Relaxed crystal structures

Y2Ru2Si2C (C2/m), relaxed in r2SCAN:
{"group": "C2/m", "cell": {"a": 10.905, "b": 4.031, "c": 6.871, "beta": 128.97}, "sites": [["Y", "4i", 0.4368, 0, 0.1707], ["Ru", "4i", 0.2047, 0, 0.3088], ["Si", "4i", 0.1544, 0, 0.606], ["C", "2a", 0, 0, 0]]}

Mg5Ag3 (I4/mcm), relaxed in r2SCAN:
{"group": "I4/mcm", "cell": {"a": 10.697, "c": 5.382}, "sites": [["Mg", "4b", 0, 0.5, 0.25], ["Mg", "16k", 0.0776, 0.2222, 0], ["Ag", "4a", 0, 0, 0.25], ["Ag", "8h", 0.167, 0.667, 0]]}

Mg5Ag3 (I4/mcm), relaxed in PBEsol:
{"group": "I4/mcm", "cell": {"a": 10.671, "c": 5.358}, "sites": [["Mg", "4b", 0, 0.5, 0.25], ["Mg", "16k", 0.0778, 0.222, 0], ["Ag", "4a", 0, 0, 0.25], ["Ag", "8h", 0.1667, 0.6667, 0]]}

TaMo4 (I4/mmm), relaxed in r2SCAN:
{"group": "I4/mmm", "cell": {"a": 3.172, "c": 15.958}, "sites": [["Ta", "2a", 0, 0, 0], ["Mo", "4e", 0, 0, 0.1994], ["Mo", "4e", 0, 0, 0.3964]]}

V5C2 (C2/c), relaxed in r2SCAN:
{"group": "C2/c", "cell": {"a": 11.268, "b": 4.964, "c": 5.337, "beta": 97.29}, "sites": [["V", "4e", 0, 0.0836, 0.25], ["V", "8f", 0.0913, 0.4161, 0.9214], ["V", "8f", 0.2161, 0.1084, 0.2942], ["C", "8f", 0.1053, 0.2103, 0.5851]]}

V5C2 (C2/m), relaxed in r2SCAN:
{"group": "C2/m", "cell": {"a": 5.039, "b": 13.809, "c": 4.55, "beta": 88.48}, "sites": [["V", "4i", 0.3564, 0, 0.2695], ["V", "8j", 0.3312, 0.2034, 0.2507], ["V", "8j", 0.3443, 0.4052, 0.2302], ["C", "4g", 0, 0.3991, 0], ["C", "4h", 0, 0.1939, 0.5]]}

V5C2 (P-1), no spin, relaxed in r2SCAN:
{"group": "P-1", "cell": {"a": 5.018, "b": 7.466, "c": 4.537, "alpha": 89.46, "beta": 88.72, "gamma": 68.34}, "sites": [["V", "2i", 0.3558, -0.0014, 0.268], ["V", "2i", 0.1357, 0.4003, 0.2635], ["V", "2i", 0.5363, 0.588, 0.2383], ["V", "2i", 0.9367, 0.7914, 0.2175], ["V", "2i", 0.7776, 0.1687, 0.246], ["C", "2i", 0.5842, 0.799, -0.0121], ["C", "2i", 0.8007, 0.3879, 0.4995]]}

LaNi5Si2 (Immm), relaxed in r2SCAN:
{"group": "Immm", "cell": {"a": 3.667, "b": 6.53, "c": 9.26}, "sites": [["La", "2a", 0, 0, 0], ["Ni", "2d", 0.5, 0, 0.5], ["Ni", "8l", 0, 0.186, 0.3473], ["Si", "4j", 0.5, 0, 0.2613]]}

SrNiAl2 (Cmcm), relaxed in r2SCAN:
{"group": "Cmcm", "cell": {"a": 4.095, "b": 11.379, "c": 7.146}, "sites": [["Sr", "4c", 0, 0.0428, 0.25], ["Ni", "4c", 0, 0.7765, 0.25], ["Al", "8f", 0, 0.3138, 0.0629]]}

CaNiAl2 (Cmcm), relaxed in r2SCAN:
{"group": "Cmcm", "cell": {"a": 4.048, "b": 10.442, "c": 7.03}, "sites": [["Ca", "4c", 0, 0.0502, 0.25], ["Ni", "4c", 0, 0.7801, 0.25], ["Al", "8f", 0, 0.3267, 0.0592]]}

Mg5Ag3 (P4/mmm), relaxed in r2SCAN:
{"group": "P4/mmm", "cell": {"a": 3.326, "c": 13.726}, "sites": [["Ag", "1a", 0, 0, 0], ["Ag", "2g", 0, 0, 0.2393], ["Mg", "1b", 0, 0, 0.5], ["Mg", "2h", 0.5, 0.5, 0.1189], ["Mg", "2h", 0.5, 0.5, 0.3532]]}
